Relaxed structures: amorphous SiO2/HfO2 with an oxide layer of 75% Y and 25% Ag

Each slab has the added oxide between SiO2 below and HfO2 above. Learned potentials melted, quenched and relaxed it. DFT then relaxed only its middle, for up to 12 steps.

A slab (Ag2Hf24O106Si24Y6), relaxed in r2SCAN:
162
Lattice="10.5 0 0 0 10.5 0 0 0 29" pbc="T T F"
O 6.931 1.698 5.294
O 6.355 4.455 5.524
O 7.755 9.486 5.519
O 8.863 3.273 5.643
O 6.727 7.056 5.793
Si 7.271 3.165 5.938
O 9.401 7.14 5.881
Si 6.895 0.259 6.096
O 0.881 2.665 6.131
O 5.298 10.439 6.098
O 4.234 6.1 6.208
Si 8.002 7.991 6.18
Si 5.842 5.8 6.339
O 1.516 6.285 6.347
O 3.029 1.208 6.716
O 3.01 3.944 6.739
Si 10.006 3.238 6.78
Si 2.876 5.554 6.932
Si 10.464 6.344 6.887
Si 2.219 2.569 7.05
O 10.113 4.796 7.226
Si 4.367 0.51 7.302
O 7.133 3.147 7.551
O 7.339 0.576 7.655
O 8.03 8.326 7.765
O 6.109 5.636 7.926
O 9.803 2.257 8.099
O 5.075 1.674 8.204
O 10.271 7.116 8.311
O 4.183 9.731 8.264
Si 6.678 1.872 8.421
O 2.779 5.827 8.532
O 1.797 2.549 8.63
Si 8.895 7.682 8.97
Si 0.383 2.029 9.335
Si 6.668 5.725 9.45
O 8.151 6.354 9.524
O 0.255 0.406 9.602
O 7.173 1.868 9.913
Si 2.599 6.65 9.915
O 3.175 8.172 9.935
Si 4.042 9.53 9.867
O 9.081 8.839 10.035
O 6.589 4.346 10.272
O 1.075 6.845 10.437
O 5.795 6.75 10.351
O 3.461 0.339 10.617
O 5.447 9.266 10.694
Si 9.935 10.042 10.689
O 0.159 2.675 10.795
Si 6.544 2.905 10.981
O 3.322 5.876 11.162
O 5.06 2.426 11.281
Si 5.843 7.891 11.458
O 8.885 0.397 11.565
O 0.513 9.261 11.64
Si 3.871 1.437 11.779
Si 0.664 7.638 11.789
O 2.655 2.436 12.031
O 9.725 7.002 12.194
O 7.511 2.718 12.25
O 7.198 8.194 12.321
Si 3.332 6.599 12.618
O 4.662 7.616 12.605
Si 8.251 1.341 12.735
Hf 0.852 2.609 12.743
O 1.936 7.445 12.812
O 4.274 0.725 13.177
Si 8.522 7.551 13.173
O 0.945 4.483 13.453
O 9.536 1.866 13.562
O 7.318 0.486 13.725
O 3.388 5.524 13.818
O 7.89 6.353 14.007
O 9.33 8.616 14.099
Y 5.567 9.683 14.08
O 1.436 1.327 14.205
Ag 9.413 4.455 14.443
Si 2.046 4.956 14.617
Y 10.2 0.039 14.93
Y 3.423 1.752 15.206
Ag 7.053 2.158 15.347
O 2.308 3.666 15.52
O 5.41 8.048 15.471
O 1.456 6.028 15.624
O 5.007 3.227 15.814
Y 6.682 6.263 15.916
Y 10.292 7.334 15.876
O 4.608 10.489 15.854
O 7.94 4.313 16.007
O 1.092 9.242 16.08
O 8.825 10.281 16.515
O 8.306 7.424 16.567
Hf 4.836 9.006 17.236
O 10.062 5.385 17.531
O 3.147 2.263 17.582
Y 1.467 4.056 17.645
O 10.07 2.695 17.74
Hf 4.976 3.452 17.724
O 3.186 7.697 17.661
O 6.872 2.468 17.815
O 6.336 7.726 17.847
Hf 8.448 3.99 17.895
Hf 8.156 9.04 17.857
O 6.34 5.038 18.006
O 10.257 8.126 18.023
Hf 1.632 9.041 18.003
O 6.318 10.156 18.189
O 3.625 4.871 18.281
O 3.496 10.06 18.475
O 1.127 0.254 18.872
O 8.635 0.103 19.26
Hf 6.87 1.203 19.329
Hf 2.983 1.288 19.297
Hf 10.118 1.486 19.338
Hf 3.09 6.505 19.328
Hf 10.136 6.491 19.278
O 1.34 5.417 19.393
Hf 6.719 6.523 19.385
O 8.442 5.315 19.482
O 4.908 2.22 19.647
O 1.417 2.58 19.821
O 8.399 2.614 19.846
O 8.296 7.835 19.753
O 1.523 7.903 19.807
O 4.88 7.351 19.908
O 3.151 1.335 21.473
O 6.653 1.336 21.472
O 10.149 1.329 21.47
O 3.145 6.584 21.471
O 6.652 6.586 21.468
O 10.154 6.579 21.469
O 3.152 3.86 21.661
O 6.651 3.862 21.659
O 10.151 3.855 21.665
O 3.151 9.11 21.662
O 6.651 9.112 21.66
O 10.152 9.107 21.662
Hf 8.4 7.993 21.95
Hf 1.401 2.741 21.954
Hf 4.901 2.745 21.954
Hf 8.4 2.742 21.955
Hf 1.4 7.99 21.955
Hf 4.899 7.996 21.951
Hf 6.651 5.329 23.05
Hf 3.151 0.077 23.054
Hf 6.652 0.078 23.053
Hf 10.151 0.076 23.053
Hf 3.151 5.328 23.053
Hf 10.151 5.327 23.053
O 1.399 1.367 23.425
O 4.901 1.37 23.424
O 8.401 1.369 23.429
O 1.398 6.618 23.43
O 4.899 6.62 23.421
O 8.4 6.62 23.421
O 1.402 4.176 23.48
O 4.902 4.179 23.479
O 8.398 4.179 23.48
O 1.401 9.426 23.481
O 4.902 9.428 23.481
O 8.4 9.428 23.476

A slab (Ag2Hf24O106Si24Y6), relaxed in r2SCAN:
162
Lattice="10.5 0 0 0 10.5 0 0 0 29" pbc="T T F"
O 0.493 5.216 5.128
O 2.573 7.153 5.316
O 10.473 7.84 5.571
O 10.097 2.412 5.732
Si 1.056 6.641 5.754
O 5.292 7.533 5.836
O 3.752 9.564 5.868
O 7.954 8.522 5.981
Si 0.107 3.94 6.12
O 7.368 5.939 6.196
Si 3.743 7.962 6.168
O 5.491 1.182 6.335
Si 6.806 7.455 6.451
Si 9.496 8.738 6.523
O 10.063 10.273 6.458
O 2.925 1.389 6.607
Si 4.159 0.345 6.76
Si 9.605 1.288 6.84
O 1.523 3.655 6.824
O 8.011 1.134 6.868
O 6.892 3.44 6.988
O 9.396 4.462 7.058
Si 7.82 4.749 7.221
Si 6.64 1.864 7.266
O 1.114 6.364 7.346
Si 2.595 2.684 7.498
O 3.295 7.754 7.733
O 3.906 3.559 7.817
O 6.683 7.696 8.063
O 9.544 8.254 8.085
O 10.08 1.79 8.334
O 5.128 5.672 8.285
O 4.412 10.347 8.297
Si 2.109 6.927 8.478
O 7.615 5.301 8.74
O 6.284 1.548 8.831
O 2.072 2.208 8.934
Si 4.027 4.717 8.938
Si 6.416 6.373 8.948
O 1.259 10.312 8.977
O 2.658 5.546 9.119
Si 0.792 1.326 9.289
Si 5.15 0.582 9.564
O 1.663 7.774 9.729
Si 9.239 8.518 9.695
O 8.069 9.598 9.938
Si 1.407 9.274 10.219
O 4.406 4.244 10.399
O 8.885 7.075 10.371
O 4.326 1.621 10.491
O 6.32 6.572 10.533
O 5.672 9.903 10.529
Ag 8.189 2.1 10.699
O 10.387 9.11 10.716
O 0.146 1.482 10.78
O 2.553 9.851 11.177
Si 4.798 2.997 11.317
Ag 10.31 5.251 11.345
Si 7.109 9.7 11.296
Si 7.639 6.838 11.475
O 6.372 2.926 11.633
O 1.061 3.596 12.05
O 7.291 8.293 12.104
Si 0.574 2.083 12.243
O 7.372 0.409 12.281
O 8.169 5.68 12.422
Si 2.732 10.384 12.71
O 1.88 1.288 12.835
O 4.102 2.954 12.777
O 4.177 0.008 13.366
Y 5.88 1.596 13.463
O 9.99 1.976 13.451
O 1.871 9.291 13.511
O 2.924 5.644 13.871
Y 2.256 3.702 14.001
Y 8.655 4.119 13.96
O 6.973 3.039 14.642
O 0.245 4.531 14.582
Si 1.183 9.05 14.937
O 1.165 7.411 14.989
Si 2.727 6.63 15.094
O 10.284 9.822 15.063
O 3.872 7.674 15.317
Hf 10.354 1.306 15.459
Y 4.611 9.681 15.54
O 5.449 1.327 15.621
O 8.324 5.41 15.677
O 6.686 9.28 15.729
O 1.577 2.209 15.945
O 8.955 2.424 16.082
Y 10.331 5.888 16.096
O 2.121 9.617 16.158
O 2.323 5.737 16.436
Hf 6.916 2.266 16.514
Y 7.126 5.919 17.364
O 8.4 7.744 17.521
O 6.141 3.851 17.587
Hf 6.989 9.278 17.603
O 0.176 0.615 17.666
O 7.759 0.688 17.706
O 5.716 7.542 17.741
O 5.058 10.278 17.666
O 0.489 7.486 17.796
O 0.746 4.19 17.912
Hf 1.691 2.231 18.021
Hf 1.546 9.353 18.115
Hf 1.924 6.023 18.398
O 3.534 2.741 18.525
O 2.88 7.926 18.689
O 2.584 0.404 18.823
O 8.732 5.632 18.879
Hf 9.261 0.682 19.229
O 3.605 5.498 19.202
Hf 4.525 0.579 19.33
O 8.554 2.549 19.301
Hf 4.991 3.944 19.266
Hf 9.482 7.637 19.251
Hf 9.8 4.032 19.422
Hf 4.709 7.382 19.386
O 8.364 9.355 19.45
O 0.599 2.277 19.777
O 5.974 5.748 19.814
O 0.398 9.245 19.772
O 5.722 2.148 19.862
O 0.585 5.841 19.909
O 5.486 9.263 19.891
O 4.558 0.508 21.49
O 9.809 0.506 21.486
O 4.558 4.012 21.492
O 9.81 4.007 21.482
O 4.557 7.508 21.493
O 9.807 7.506 21.483
O 1.838 0.505 21.689
O 7.088 0.505 21.676
O 1.839 4.004 21.686
O 7.088 4.005 21.677
O 1.838 7.507 21.688
O 7.085 7.503 21.684
Hf 0.725 2.255 21.971
Hf 5.973 2.254 21.967
Hf 0.726 5.755 21.968
Hf 5.971 5.752 21.975
Hf 0.724 9.254 21.971
Hf 5.973 9.255 21.97
Hf 3.312 0.505 23.078
Hf 8.559 0.503 23.068
Hf 3.31 4.005 23.078
Hf 8.561 4.002 23.067
Hf 3.31 7.505 23.079
Hf 8.562 7.501 23.069
O 4.608 2.258 23.444
O 9.856 2.257 23.442
O 9.857 5.752 23.439
O 4.61 9.257 23.448
O 9.857 9.251 23.442
O 2.165 2.255 23.503
O 7.415 2.252 23.491
O 2.165 5.755 23.498
O 4.608 5.756 23.454
O 7.415 5.751 23.497
O 2.167 9.255 23.502
O 7.416 9.256 23.492

A slab (Ag2Hf24O106Si24Y6), relaxed in r2SCAN:
162
Lattice="10.5 0 0 0 10.5 0 0 0 29" pbc="T T F"
O 1.396 0.926 5.193
O 4.021 1.155 5.235
O 2.792 8.955 5.24
O 6.609 2.054 5.388
O 0.823 3.657 5.498
O 9.337 1.757 5.64
Si 2.76 0.124 5.653
O 4.261 6.503 5.69
O 4.731 3.863 5.763
Si 0.438 2.083 5.883
Si 5.057 2.26 5.921
O 1.676 6.366 6.088
Si 2.963 7.455 6.071
O 9.622 5.495 6.3
Si 7.914 2.068 6.394
Si 0.707 5.04 6.437
Si 5.08 5.308 6.488
O 6.716 5.609 6.501
O 8.079 3.522 7.098
Si 8.201 5.135 7.07
O 2.84 0.066 7.272
O 0.707 1.94 7.465
O 5.08 1.998 7.534
O 3.342 8.028 7.548
O 7.493 1.018 7.584
O 5.368 9.921 7.847
O 1.086 4.467 7.949
O 4.499 5.243 8.018
Si 3.788 9.513 8.041
Si 6.01 0.874 8.263
O 8.447 5.785 8.527
Si 0.792 3.009 8.668
O 6.184 7.26 8.673
Si 5.078 6.167 9.209
O 9.841 2.947 9.382
Si 7.373 6.481 9.509
O 3.5 9.418 9.659
O 6.045 1.174 9.82
O 1.9 2.888 9.867
O 6.25 5.357 10.089
O 4.014 6.824 10.173
Ag 4.178 2.881 10.312
O 10.393 0.683 10.631
O 7.931 7.419 10.652
Si 9.698 2.111 10.804
Si 3.643 8.272 10.823
O 1.703 5.154 11.11
O 8.137 2.044 11.211
O 10.379 7.153 11.181
Si 6.634 1.474 11.357
Si 1.582 3.539 11.42
O 2.175 7.902 11.419
O 0.063 3.104 11.805
Si 1.272 6.542 11.813
Si 8.934 7.301 11.927
O 5.599 2.483 12.027
O 4.678 8.72 11.953
Y 0.442 9.689 12.023
O 6.623 10.489 12.027
Ag 5.581 4.848 12.302
O 2.676 2.967 12.403
O 9.034 8.682 12.732
O 8.519 5.999 12.757
Si 5.429 9.815 12.94
O 1.091 6.377 13.358
O 10.123 0.501 13.489
O 4.459 0.348 13.611
O 1.769 9.501 13.724
O 7.549 3.902 13.942
O 6.381 8.953 14.002
Y 4.005 2.456 14.082
Si 8.077 5.402 14.216
O 7.39 1.263 14.315
O 4.583 4.584 14.266
Hf 8.542 10.159 14.307
O 6.743 6.331 14.605
O 3.394 7.447 14.739
Si 7.599 2.674 15.049
Si 2.336 8.64 14.955
Si 6.806 7.87 15.168
Y 0.983 0.698 15.345
O 9.2 5.483 15.326
Y 0.801 5.992 15.427
O 8.281 8.341 15.541
O 2.304 2.382 15.559
Hf 4.376 5.913 15.642
O 9.065 2.794 15.753
O 9.491 0.017 15.947
O 1.041 8.094 15.892
O 2.833 9.791 15.982
O 6.364 2.886 16.072
O 2.651 5.21 16.191
O 5.732 7.792 16.36
Y 2.326 3.47 17.55
Hf 9.311 3.687 17.484
O 0.377 5.083 17.548
O 4.877 5.131 17.536
Y 9.602 8.973 17.496
O 7.635 4.869 17.74
O 0.905 10.443 17.664
O 4.268 2.538 17.861
Hf 2.468 9.131 17.915
O 7.463 9.77 17.897
Hf 6.087 3.379 18.043
O 4.282 10.23 17.969
O 0.3 2.494 18.124
Hf 5.697 8.828 18.194
O 8.032 2.347 18.342
O 3.835 7.643 18.265
O 1.073 7.851 18.62
O 9.138 7.209 18.844
Hf 4.349 6.003 19.28
Hf 0.509 6.108 19.28
Hf 7.576 0.687 19.361
Hf 0.799 0.999 19.374
Hf 4.151 1.149 19.389
Hf 7.721 5.984 19.383
O 6.112 7.243 19.357
O 5.968 2.001 19.601
O 2.418 2.177 19.565
O 2.443 5.197 19.579
O 9.472 10.406 19.726
O 5.928 4.702 19.837
O 9.422 4.78 19.842
O 2.419 10.096 19.794
O 5.903 9.995 19.916
O 0.681 0.75 21.482
O 4.191 0.75 21.484
O 7.68 0.751 21.485
O 0.685 6.002 21.482
O 4.189 5.999 21.483
O 7.683 6.001 21.483
O 0.685 3.471 21.671
O 4.187 3.469 21.673
O 7.689 3.471 21.675
O 0.681 8.722 21.685
O 4.184 8.721 21.682
O 7.679 8.72 21.684
Hf 2.437 4.585 21.96
Hf 5.937 4.587 21.96
Hf 9.437 4.585 21.961
Hf 2.433 9.833 21.966
Hf 5.932 9.838 21.971
Hf 9.429 9.834 21.968
Hf 0.683 1.998 23.065
Hf 4.185 1.998 23.067
Hf 7.685 1.999 23.069
Hf 0.682 7.244 23.071
Hf 4.183 7.245 23.071
Hf 7.679 7.245 23.072
O 2.433 0.699 23.438
O 5.934 0.702 23.448
O 9.43 0.699 23.441
O 2.433 5.946 23.438
O 5.934 5.948 23.442
O 9.433 5.947 23.44
O 2.434 3.141 23.485
O 5.936 3.145 23.486
O 9.438 3.143 23.491
O 2.433 8.388 23.494
O 5.93 8.392 23.5
O 9.429 8.389 23.496

A slab (Ag2Hf24O106Si24Y6), relaxed in r2SCAN:
162
Lattice="10.5 0 0 0 10.5 0 0 0 29" pbc="T T F"
O 1.267 0.123 5.239
O 0.49 7.967 5.344
O 6.557 0.323 5.434
O 2.345 2.781 5.411
O 9.202 10.196 5.48
O 3.813 0.568 5.551
O 9.549 5.747 5.732
O 5.148 8.707 5.84
Si 0.176 9.542 5.811
Si 2.338 1.19 5.869
O 1.743 5.409 5.896
O 7.135 4.186 6.057
O 4.388 4.452 6.124
Si 0.481 6.482 6.13
Si 5.132 10.328 6.096
O 7.004 6.656 6.153
Si 2.765 4.144 6.266
Si 8.097 5.47 6.433
Si 7.849 10.387 6.364
Si 6.256 7.944 6.772
Si 5.749 4.013 6.948
O 7.51 8.94 7.035
O 0.181 9.492 7.426
O 1.971 1.234 7.452
O 5.652 2.505 7.502
O 7.8 0.941 7.626
O 5.297 0.058 7.722
O 0.517 6.892 7.704
O 2.685 3.723 7.837
O 8.501 5.274 8.008
O 5.387 7.601 8.102
Si 6.307 1.23 8.274
O 5.978 4.854 8.338
Si 0.326 8.301 8.494
Si 2.272 2.344 8.582
Si 7.311 5.224 9.181
O 9.498 8.122 9.342
O 1.659 8.519 9.416
O 0.877 2.201 9.542
O 3.525 2.22 9.549
Si 6.168 7.954 9.533
O 7.147 9.256 9.576
Ag 10.449 5.364 9.67
O 9.472 0.193 9.783
O 5.97 1.299 9.845
O 7.13 6.683 9.803
O 3.711 10.225 9.97
Si 8.681 9.297 10.153
Si 4.399 1.162 10.4
O 7.734 4.242 10.38
Si 0.146 1.062 10.528
Si 2.396 9.464 10.532
O 5.133 8.085 10.721
O 1.322 0.056 10.996
O 0.925 5.405 11.615
O 8.696 8.898 11.667
O 2.912 8.619 11.839
O 4.372 1.445 11.938
O 9.956 1.553 11.911
Si 7.685 4.249 12.052
Ag 2.893 5.825 12.213
Si 4.507 8.408 12.168
O 9.209 4.434 12.545
O 6.906 5.628 12.491
O 6.979 2.99 12.656
Si 0.023 5.272 12.942
O 4.645 6.931 12.914
O 5.215 9.466 13.122
Y 5.962 1.242 13.334
Si 9.558 0.991 13.413
O 8.06 0.38 13.623
Si 6.032 6.334 13.625
O 10.1 6.675 13.682
Y 8.81 8.49 13.697
O 10.459 10.14 13.845
O 0.896 4.599 14.175
O 6.835 7.551 14.324
O 10.009 2.19 14.398
O 5.429 5.307 14.72
O 5.15 0.727 15.298
Y 5.558 9.14 15.425
O 1.919 1.197 15.456
Hf 0.861 3.058 15.487
Hf 0.76 10.09 15.718
O 3.051 4.69 15.812
Si 4.287 5.752 15.795
Y 0.363 6.429 15.824
O 4.048 7.375 15.76
O 1.581 8.212 15.937
O 9.31 8.168 15.926
O 10.066 4.211 16.533
O 9.812 0.568 16.568
Y 3.694 1.078 16.945
O 4.806 5.63 17.334
O 4.44 9.508 17.253
O 7.09 9.612 17.412
O 1.877 2.862 17.534
O 4.755 2.868 17.471
O 7.479 6.101 17.54
Hf 2.981 8.132 17.582
Hf 8.415 7.93 17.73
O 1.887 9.953 17.661
O 7.671 2.62 17.752
O 2.147 6.151 17.77
Hf 8.453 0.714 18
Hf 3.405 4.28 17.989
Hf 8.584 4.472 17.988
O 9.942 6.568 18.019
O 9.5 9.327 18.681
O 4.833 0.88 19.089
Hf 5.723 9.583 19.143
O 10.028 1.253 19.158
Hf 5.942 2.634 19.17
Y 5.879 6.147 19.195
O 4.471 7.952 19.154
Hf 0.873 2.689 19.316
O 10.098 4.319 19.312
Hf 0.861 6.067 19.299
Hf 0.766 9.954 19.331
O 4.704 4.241 19.558
O 1.666 8.028 19.555
O 7.223 8.017 19.597
O 7.282 0.832 19.711
O 2.1 4.423 19.729
O 7.351 4.37 19.675
O 2.008 1.033 19.809
O 0.859 2.697 21.386
O 6.106 2.702 21.391
O 0.851 6.2 21.39
O 6.103 6.196 21.377
O 0.853 9.691 21.392
O 6.106 9.692 21.385
O 3.384 2.695 21.585
O 8.632 2.699 21.58
O 3.377 6.196 21.578
O 8.63 6.199 21.589
O 3.381 9.694 21.579
O 8.631 9.7 21.593
Hf 2.268 0.945 21.871
Hf 7.519 0.949 21.875
Hf 2.267 4.446 21.869
Hf 7.516 4.449 21.87
Hf 2.263 7.946 21.873
Hf 7.518 7.948 21.87
Hf 4.852 2.696 22.974
Hf 10.103 2.698 22.969
Hf 4.853 6.195 22.961
Hf 10.101 6.197 22.977
Hf 4.852 9.693 22.967
Hf 10.104 9.697 22.979
O 0.897 0.948 23.342
O 6.145 0.945 23.343
O 0.896 4.449 23.342
O 6.146 4.452 23.342
O 6.145 7.942 23.338
O 3.705 0.944 23.398
O 8.957 0.954 23.403
O 3.705 4.447 23.395
O 8.954 4.446 23.399
O 0.895 7.948 23.352
O 3.705 7.946 23.394
O 8.953 7.949 23.404

A slab (Ag2Hf24O106Si24Y6), relaxed in r2SCAN:
162
Lattice="10.5 0 0 0 10.5 0 0 0 29" pbc="T T F"
O 7.506 3.908 5.044
O 5.923 6.235 5.234
O 10.264 2.8 5.322
Si 8.931 3.667 5.83
Si 6.281 4.722 5.806
O 4.933 3.802 5.878
O 3.517 6.931 5.863
O 5.306 8.948 5.876
O 1.143 0.468 5.952
O 2.437 2.69 5.958
O 9.44 5.187 6.14
Si 5.055 7.336 6.1
O 4.754 1.205 6.17
Si 0.943 2.064 6.237
O 1.452 8.335 6.358
Si 3.985 2.627 6.507
O 1.377 5.684 6.683
Si 4.836 10.209 6.835
Si 2.263 7.018 6.866
Si 1.723 9.815 6.937
O 8.547 2.899 7.213
O 6.855 5.044 7.295
O 3.308 9.922 7.262
Si 10.419 5.594 7.362
O 5.298 7.05 7.687
O 0.447 2.175 7.807
O 3.798 2.827 8.111
O 10.167 6.987 8.138
O 5.816 10.239 8.14
Si 6.586 6.3 8.279
O 7.691 7.498 8.344
Si 9.658 3 8.392
O 2.628 7.058 8.447
O 1.031 9.946 8.358
O 10.247 4.505 8.544
Si 0.155 8.457 8.937
O 9.299 9.088 9.478
O 9.186 2.311 9.729
Si 3.431 3.112 9.655
O 6.195 5.907 9.791
Si 5.7 10.081 9.768
O 1.821 3.308 9.874
Si 8.014 8.096 9.859
Si 2.306 6.928 10.038
O 4.18 4.447 10.121
O 4.181 9.756 10.129
O 1.271 8.231 10.165
O 6.664 8.882 10.261
Y 2.376 0.145 10.495
O 6.405 0.87 10.497
O 3.754 1.892 10.631
O 1.411 5.733 10.621
Si 4.887 5.755 10.728
O 3.763 6.94 10.722
O 8.399 7.199 11.1
Si 1.389 4.202 11.209
Si 9.507 2.393 11.313
O 10.377 3.715 11.588
O 10.236 0.973 11.749
Si 6.994 1.156 11.976
O 8.049 2.437 12.011
O 5.391 5.609 12.231
O 2.386 3.951 12.404
O 2.533 0.45 12.545
O 7.949 10.427 12.528
Y 3.775 2.385 12.947
Si 9.545 0.086 13.009
O 5.858 1.573 12.998
O 9.921 9.006 13.12
Y 7.918 7.694 13.175
O 3.829 8.96 13.68
Si 5.424 5.403 13.848
Si 2.907 10.27 13.992
O 4.972 3.908 14.217
O 6.929 5.796 14.26
O 6.261 8.444 14.29
O 9.779 0.903 14.358
O 4.435 6.483 14.598
O 3.682 1.003 14.717
Si 4.768 8.134 14.708
O 1.609 9.744 14.704
Hf 0.397 8.173 14.836
O 9.194 6.97 14.853
Y 6.616 2.477 15.011
O 1.587 6.735 15.184
O 7.494 0.553 15.744
O 7.856 3.907 15.906
Ag 5.248 0.178 16.138
Hf 7.987 5.973 16.131
O 4.219 8.357 16.246
Hf 9.259 0.616 16.342
O 10.328 9.183 16.438
Y 2.998 6.262 16.613
O 7.358 7.629 16.988
O 5.99 2.387 17.082
Ag 4.068 3.213 17.3
O 9.205 2.178 17.596
O 2.374 4.466 17.69
O 6.18 5.055 17.805
O 8.9 5.207 17.839
Hf 7.517 3.463 17.955
O 2.051 7.676 18.035
O 2.276 10.226 18.064
O 9.083 10.148 18.216
Hf 3.884 8.848 18.274
Hf 0.539 8.946 18.33
O 5.777 9.805 18.26
Hf 7.639 8.674 18.626
O 4.501 7.073 18.757
O 9.631 7.708 19.02
O 4.022 1.857 19.52
O 7.257 2.026 19.47
O 1.119 2.284 19.549
Hf 2.111 4.056 19.556
Hf 5.685 5.747 19.606
Hf 5.767 0.77 19.746
Y 9.344 1.222 19.701
Hf 9.092 5.901 19.704
Hf 2.374 0.753 19.777
O 7.27 7.09 19.789
O 7.527 4.559 20.098
O 0.378 4.866 20.131
O 0.564 10.043 20.108
O 3.987 4.613 20.187
O 3.942 9.791 20.165
O 7.39 9.979 20.267
O 2.208 5.879 21.838
O 5.706 5.883 21.837
O 9.212 5.879 21.841
O 2.209 0.631 21.854
O 5.71 0.635 21.854
O 9.21 0.63 21.855
O 2.209 3.349 22.038
O 9.213 3.349 22.036
O 5.711 3.354 22.041
O 2.208 8.604 22.045
O 5.71 8.607 22.048
O 9.209 8.603 22.045
Hf 0.461 4.466 22.32
Hf 3.959 4.465 22.319
Hf 7.463 4.465 22.317
Hf 0.459 9.718 22.337
Hf 3.959 9.718 22.336
Hf 7.46 9.719 22.338
Hf 2.21 1.881 23.436
Hf 5.711 1.883 23.436
Hf 9.212 1.883 23.435
Hf 2.208 7.125 23.427
Hf 5.709 7.125 23.427
Hf 9.209 7.127 23.428
O 0.463 0.584 23.812
O 3.961 0.584 23.811
O 7.461 0.586 23.813
O 0.462 5.83 23.796
O 3.958 5.828 23.795
O 7.458 5.831 23.791
O 0.46 3.028 23.854
O 3.959 3.026 23.852
O 7.463 3.028 23.851
O 0.457 8.271 23.858
O 3.957 8.27 23.856
O 7.46 8.271 23.86

A slab (Ag2Hf24O106Si24Y6), relaxed in r2SCAN:
162
Lattice="10.5 0 0 0 10.5 0 0 0 29" pbc="T T F"
O 0.204 5.249 5.267
O 2.096 7.242 5.4
O 9.776 2.42 5.522
O 10 7.893 5.622
O 7.37 8.236 5.605
O 7.091 1.838 5.667
O 4.869 7.239 5.736
O 8.949 10.359 5.731
Si 0.604 6.722 5.887
Si 10.411 3.842 6.104
Si 8.625 1.405 6.153
Si 3.409 7.758 6.245
Si 8.78 8.806 6.204
O 4.255 3.054 6.272
O 3.461 9.398 6.269
Si 6.324 7.329 6.458
Si 5.748 2.313 6.555
O 7.015 5.874 6.647
O 1.421 3.504 6.687
O 9.135 4.276 7.016
O 5.224 0.851 7.076
Si 2.862 2.906 7.193
Si 3.783 0.12 7.3
O 2.651 1.291 7.263
O 6.499 3.457 7.427
Si 7.624 4.631 7.471
O 0.657 6.54 7.505
O 3.221 7.095 7.723
O 8.755 1.414 7.797
O 6.136 8.044 7.921
O 8.639 8.682 7.852
Si 1.826 6.92 8.546
O 3.176 3.6 8.652
Si 7.291 8.768 8.811
O 3.758 9.966 8.761
O 7.843 4.937 9.034
O 7.026 10.352 9.059
Si 8.144 1.033 9.268
O 1.656 8.329 9.396
O 1.738 5.676 9.571
O 7.415 2.385 9.833
Si 2.882 4.589 9.847
Si 2.89 9.349 10.017
O 4.211 5.49 10.076
O 9.327 0.484 10.23
O 7.904 8.16 10.168
Si 7.541 3.939 10.294
Y 9.877 8.858 10.785
Ag 0.658 1.705 10.927
O 3.897 8.424 10.938
O 2.157 10.424 10.925
O 2.469 3.528 11.023
O 6.233 4.425 11.156
O 8.746 4.067 11.352
Si 5.045 5.454 11.453
O 5.639 6.826 12.077
Ag 4.07 0.555 12.194
O 0.41 7.507 12.214
Si 4.897 8.334 12.242
O 5.999 9.469 12.34
Si 3.27 3.439 12.459
O 3.776 5.05 12.498
O 4.63 2.665 12.619
O 7.647 2.17 12.922
Si 8.557 3.51 12.883
O 9.466 9.428 12.97
O 10.103 3.269 13.286
O 2.183 2.855 13.48
Si 10.157 8.021 13.538
Y 7.549 0.04 13.576
O 4.14 8.195 13.693
O 7.702 4.501 13.845
O 9.008 7.139 14.185
Si 0.87 3.449 14.271
Y 2.836 6.356 14.279
Y 6.025 2.965 14.447
Y 7.035 6.503 14.437
O 5.563 0.85 14.546
O 1.262 4.933 14.652
O 5.001 5.17 14.724
O 0.89 8.203 14.723
O 8.517 1.128 15.28
O 0.575 2.339 15.444
O 7.043 9.157 15.373
Y 4.823 9.69 15.514
Si 9.929 1.332 15.999
Si 1.074 9.115 16.056
O 2.53 9.838 16.103
O 10.363 10.216 16.125
O 3.312 6.635 16.286
O 6.714 6.201 16.529
O 6.385 3.535 16.667
Hf 4.967 5.097 16.727
O 3.675 3.564 16.833
Hf 7.935 9.72 17.142
O 9.494 1.888 17.464
O 9.103 8.06 17.547
O 1.155 8.337 17.522
O 4.65 10.336 17.64
O 7.049 0.948 17.836
O 1.343 1.242 17.793
O 8.721 4.769 17.945
O 6.605 8.43 17.881
O 1.365 4.818 18.015
Hf 2.343 2.946 18.093
Hf 7.739 2.932 18.062
Hf 2.537 6.62 18.167
Hf 7.843 6.619 18.172
Hf 2.727 10.234 18.21
O 4.371 6.019 18.542
O 3.37 8.402 18.912
O 3.527 1.565 19.039
O 9.252 10.086 19.033
Hf 5.495 1.105 19.227
Hf 10.351 8.325 19.302
Hf 10.362 1.268 19.353
Hf 10.274 4.733 19.388
Hf 5.312 8.087 19.385
O 6.461 2.831 19.612
O 9.329 6.58 19.62
O 9.196 2.945 19.655
O 1.215 3.008 19.822
O 6.626 6.618 19.779
O 1.286 6.679 19.793
O 1.257 10.009 19.78
O 6.16 9.888 19.928
O 0.01 1.239 21.472
O 5.259 1.238 21.473
O 0.01 4.737 21.47
O 5.259 4.738 21.475
O 0.009 8.243 21.471
O 5.26 8.237 21.471
O 2.538 1.242 21.666
O 7.788 1.235 21.672
O 2.538 4.741 21.668
O 7.786 4.734 21.668
O 2.537 8.243 21.664
O 7.787 8.239 21.67
Hf 1.424 2.991 21.955
Hf 6.672 2.985 21.958
Hf 1.423 6.493 21.952
Hf 6.673 6.487 21.957
Hf 1.421 9.992 21.953
Hf 6.673 9.988 21.958
Hf 4.007 1.239 23.058
Hf 9.261 1.237 23.06
Hf 4.009 4.74 23.059
Hf 9.26 4.736 23.055
Hf 4.007 8.241 23.055
Hf 9.26 8.24 23.058
O 0.055 2.991 23.428
O 5.304 2.988 23.432
O 0.056 6.492 23.425
O 5.306 6.492 23.431
O 0.051 9.992 23.427
O 5.298 9.988 23.425
O 2.862 2.992 23.484
O 8.113 2.988 23.485
O 2.863 6.492 23.479
O 8.115 6.486 23.48
O 2.857 9.992 23.483
O 8.108 9.988 23.491
